Relaxed structures from a DFT study of these cases:
- the etch step (*Ge)(*GeH)(*Si)SiH + H(g) → (*Ge)(*Si)SiH2 + *GeH• (H• breaking the Si-Ge dimer bond, from the Si side) on Si0.5Ge0.5(100)-(2×1), with one H on each dimer atom
- the etch step H(g) → H (on the site's own Si), with the surface's Ge-Si parted (the first reaction of H• near the Si-Ge dimer bond of (*Ge)(*GeH)(*Si)SiH) on Si0.5Ge0.5(100)-(2×1), with one H on each dimer atom

They can include metastable forms and reference structures, such as a clean host or a free molecule. Learned potentials proposed many of the starting structures, and made any amorphous part.

A slab (Ge28H25Si28, net moment 1 μB), relaxed in r2SCAN+rVV10 with the first 32 atoms held:
81
Lattice="11.0667 0 0 0 11.0667 0 0 0 25" pbc="T T F"
H 3.598 0.842 6.015
H 9.121 0.841 6.005
H 4.704 1.916 6.021
H 10.257 1.954 6.036
H 0.807 3.582 6.037
H 6.372 3.599 6.016
H 1.93 4.685 6.029
H 7.483 4.721 6.046
H 9.133 6.326 6.044
H 3.584 6.371 6
H 4.724 7.489 6.036
H 10.237 7.505 6.044
H 0.831 9.102 6.049
H 6.342 9.119 6.042
H 1.928 10.234 6.016
H 7.467 10.225 6.018
Ge 2.767 0 6.959
Ge 8.3 0 6.959
Si 0 2.767 6.959
Ge 5.533 2.767 6.959
Ge 2.767 5.533 6.959
Si 8.3 5.533 6.959
Si 0 8.3 6.959
Si 5.533 8.3 6.959
Si 1.383 1.383 8.343
Ge 6.917 1.383 8.343
Si 4.15 4.15 8.343
Ge 9.683 4.15 8.343
Si 1.383 6.917 8.343
Si 6.917 6.917 8.343
Ge 4.15 9.683 8.343
Ge 9.683 9.683 8.343
Si 2.743 2.8 9.674
Si 0.035 5.517 9.705
Ge 5.529 5.538 9.722
Ge 2.753 8.279 9.74
Si 8.266 8.284 9.687
Si 5.544 11.063 9.714
Ge 11.063 0.047 9.759
Ge 8.334 2.739 9.788
Ge 4.144 1.409 11.026
Ge 9.642 6.875 11.03
Si 1.372 4.127 11.097
Si 6.934 4.166 11.056
Si 1.395 9.705 11.052
Ge 6.905 9.662 11.125
Si 9.716 1.399 11.233
Ge 4.157 6.923 11.224
Ge 5.575 2.817 12.425
Si 8.238 5.508 12.419
Ge 11.051 8.325 12.36
Si 2.769 11.064 12.355
Si 0.065 2.771 12.551
Ge 2.705 5.481 12.588
Si 5.543 8.337 12.61
Ge 8.335 11.026 12.603
Si 1.46 1.292 13.818
Si 6.956 6.881 13.849
Si 4.079 9.779 13.829
Ge 6.844 1.393 13.934
Ge 9.666 4.215 13.857
Ge 1.284 6.983 13.917
Si 9.78 9.608 13.907
Ge 4.194 4.106 13.953
Si 4.987 0.454 15.113
Ge 3.255 2.185 15.146
Si 10.524 6.054 15.134
Ge 8.795 7.788 15.12
Ge 2.262 8.875 15.11
Si 0.509 10.594 15.063
Si 5.529 5.622 15.233
Ge 8.339 2.75 15.274
H 4.609 6.573 15.924
H 9.318 1.803 16.019
H 6.298 4.893 16.282
H 5.336 0.038 16.503
H 10.867 5.665 16.533
H 0.175 10.993 16.462
H 2.826 2.514 16.585
H 8.385 8.162 16.553
H 2.66 8.537 16.555
